Relaxed structures: F-43m AlAs(110) on P42/nmc HfO2(100)

3 cells of AlAs(110) on 4 of HfO2(100), with [1-1-2] along [010]; the film is strained by +5.0% and +2.7% in the plane and −1.8% along its normal. The learned potential PET-MAD placed the film on the substrate, for up to three pairs of terminations. DFT then relaxed up to 6 Å on each side of the interface, with the rest of the substrate held and the rest of the film rigid, and the same atoms of each slab alone.

The interface (27 Al, 27 As, 44 Hf and 88 O atoms), relaxed in r2SCAN+rVV10:
186
Lattice="7.1284 0 0 0 10.3046 0 0 0 50.4" pbc="T T F"
O 1.782 0.911 6.871
O 5.346 0.911 6.871
O 1.781 3.343 6.936
O 5.345 3.343 6.936
O 1.782 6.063 6.871
O 5.346 6.063 6.871
O 1.781 8.495 6.936
O 5.345 8.495 6.936
Hf -0.001 2.046 7.211
Hf 3.564 2.046 7.211
Hf -0.001 7.199 7.211
Hf 3.564 7.199 7.211
Hf 1.782 4.676 8.475
Hf 5.347 4.676 8.475
Hf 1.782 9.829 8.475
Hf 5.347 9.829 8.475
O 0.001 0.693 8.723
O 3.565 0.693 8.723
O 0.001 5.846 8.723
O 3.565 5.846 8.723
O 3.563 3.313 8.77
O 7.128 3.313 8.77
O 3.563 8.465 8.77
O 7.128 8.465 8.77
O 1.781 4.135 10.536
O 5.345 4.135 10.536
O 1.781 9.288 10.536
O 5.345 9.288 10.536
O 1.783 1.568 10.692
O 5.347 1.568 10.692
Hf 0.002 2.522 10.702
Hf 3.566 2.522 10.702
O 1.783 6.72 10.692
O 5.347 6.72 10.692
Hf 0.002 7.675 10.702
Hf 3.566 7.675 10.702
Hf 1.782 0 12.375
Hf 5.346 0 12.375
O 0 1.038 12.375
O 3.564 1.038 12.375
O 0 3.615 12.375
O 3.564 3.615 12.375
Hf 1.782 5.152 12.375
Hf 5.346 5.152 12.375
O 0 6.191 12.375
O 3.564 6.191 12.375
O 0 8.767 12.375
O 3.564 8.767 12.375
O 1.782 1.538 14.157
O 5.346 1.538 14.157
Hf 0 2.576 14.157
Hf 3.564 2.576 14.157
O 1.782 4.114 14.157
O 5.346 4.114 14.157
O 1.782 6.69 14.157
O 5.346 6.69 14.157
Hf 0 7.729 14.157
Hf 3.564 7.729 14.157
O 1.782 9.266 14.157
O 5.346 9.266 14.157
Hf 1.782 0 15.94
Hf 5.346 0 15.94
O 0 1.038 15.94
O 3.564 1.038 15.94
O 0 3.615 15.94
O 3.564 3.615 15.94
Hf 1.782 5.152 15.94
Hf 5.346 5.152 15.94
O 0 6.191 15.94
O 3.564 6.191 15.94
O 0 8.767 15.94
O 3.564 8.767 15.94
O 1.782 1.538 17.722
O 5.346 1.538 17.722
Hf 0 2.576 17.722
Hf 3.564 2.576 17.722
O 1.782 4.114 17.722
O 5.346 4.114 17.722
O 1.782 6.69 17.722
O 5.346 6.69 17.722
Hf 0 7.729 17.722
Hf 3.564 7.729 17.722
O 1.782 9.266 17.722
O 5.346 9.266 17.722
Hf 1.782 0 19.504
Hf 5.346 0 19.504
O 0 1.038 19.504
O 3.564 1.038 19.504
O 0 3.615 19.504
O 3.564 3.615 19.504
Hf 1.782 5.152 19.504
Hf 5.346 5.152 19.504
O 0 6.191 19.504
O 3.564 6.191 19.504
O 0 8.767 19.504
O 3.564 8.767 19.504
O 1.796 1.638 21.046
O 5.34 4.101 21.206
O 1.764 6.709 21.207
O 5.334 9.238 21.24
O 5.345 1.482 21.329
Hf 3.591 2.539 21.289
Hf 7.124 2.506 21.268
Hf 0.022 7.79 21.285
Hf 3.528 7.773 21.296
O 1.756 9.254 21.342
O 1.837 4.094 21.372
O 5.359 6.654 21.501
O 0.128 0.957 22.922
O 3.427 1.019 22.995
Hf 5.38 5.169 23.011
O 6.909 3.642 23.117
Hf 1.783 4.979 23.13
O 3.646 8.831 23.068
O 6.947 8.785 23.095
Hf 5.338 10.266 23.136
O 3.961 3.607 23.209
O 3.365 6.22 23.213
O 0.217 6.215 23.34
Hf 1.758 9.975 23.33
O 5.367 1.476 24.63
O 1.892 3.654 24.598
Hf 0.167 2.338 24.7
Hf 3.449 2.299 24.745
O 5.321 6.288 24.736
O 1.698 8.418 24.66
Hf 3.681 7.574 24.849
O 1.81 1.085 24.913
Hf 6.863 7.626 24.916
O 5.307 8.913 25.013
O 6.888 3.334 26.229
O 2.946 6.843 26.439
As 4.037 3.007 27.477
As 6.798 6.552 27.549
As 1.809 9.831 27.621
Al 6.39 4.024 27.714
Al 2.016 7.345 27.837
Al 3.876 0.626 28.131
Al 2.925 3.893 29.529
Al 5.509 7.339 29.523
Al 0.695 0.492 29.568
As 0.587 3.035 29.574
As 5.488 9.872 29.595
As 3.199 6.383 29.705
As 4.211 3.002 31.501
As 6.661 6.452 31.539
Al 4.225 0.466 31.575
Al 6.576 3.905 31.567
Al 1.884 7.335 31.567
As 1.872 9.885 31.56
Al 0.667 0.457 33.52
As 0.695 3.004 33.52
Al 3.043 3.892 33.52
As 3.071 6.439 33.52
Al 5.419 7.327 33.52
As 5.447 9.873 33.52
Al 4.231 0.457 35.487
As 4.259 3.004 35.487
Al 6.607 3.892 35.487
As 6.635 6.439 35.487
Al 1.855 7.327 35.487
As 1.883 9.873 35.487
Al 0.667 0.457 37.454
As 0.695 3.004 37.454
Al 3.043 3.892 37.454
As 3.071 6.439 37.454
Al 5.419 7.327 37.454
As 5.447 9.873 37.454
Al 4.224 0.465 39.407
As 4.24 3.017 39.43
Al 6.6 3.9 39.407
As 6.616 6.452 39.43
Al 1.848 7.335 39.407
As 1.864 9.887 39.43
As 0.703 2.989 41.386
As 3.079 6.424 41.386
As 5.455 9.859 41.386
Al 0.671 0.449 41.459
Al 3.047 3.884 41.459
Al 5.423 7.319 41.459
Al 3.883 0.698 42.855
Al 6.259 4.133 42.855
Al 1.507 7.568 42.855
As 4.142 3.067 43.504
As 6.519 6.502 43.504
As 1.766 9.937 43.504

The strained slab of F-43m AlAs(110) alone (27 Al and 27 As atoms), relaxed in r2SCAN+rVV10:
54
Lattice="7.1284 0 0 0 10.3046 0 0 0 30.24" pbc="T T F"
As 4.161 3.092 7.104
As 6.537 6.525 7.105
As 1.785 9.962 7.105
Al 3.9 0.724 7.753
Al 6.277 4.158 7.751
Al 1.523 7.594 7.754
Al 0.686 0.474 9.147
Al 3.063 3.909 9.146
Al 5.439 7.344 9.147
As 0.72 3.014 9.221
As 3.096 6.448 9.222
As 5.472 9.883 9.222
Al 4.239 0.491 11.2
As 4.253 3.043 11.176
Al 6.615 3.925 11.199
As 6.629 6.478 11.176
Al 1.863 7.36 11.2
As 1.877 9.913 11.176
Al 0.681 0.483 13.153
As 0.709 3.03 13.153
Al 3.058 3.918 13.153
As 3.085 6.465 13.153
Al 5.434 7.353 13.153
As 5.462 9.9 13.153
Al 4.246 0.483 15.12
As 4.273 3.03 15.12
Al 6.622 3.918 15.12
As 6.65 6.465 15.12
Al 1.869 7.353 15.12
As 1.897 9.9 15.12
Al 0.681 0.483 17.087
As 0.709 3.03 17.087
Al 3.058 3.918 17.087
As 3.085 6.465 17.087
Al 5.434 7.353 17.087
As 5.462 9.9 17.087
Al 4.239 0.491 19.04
Al 6.615 3.926 19.04
Al 1.863 7.361 19.04
As 4.254 3.043 19.063
As 6.631 6.478 19.063
As 1.878 9.913 19.063
As 0.718 3.015 21.019
As 3.094 6.45 21.019
As 5.47 9.885 21.019
Al 0.685 0.475 21.092
Al 3.062 3.91 21.092
Al 5.438 7.345 21.092
Al 3.897 0.725 22.487
Al 6.274 4.159 22.487
Al 1.521 7.594 22.487
As 4.157 3.093 23.136
As 6.533 6.528 23.136
As 1.781 9.963 23.136
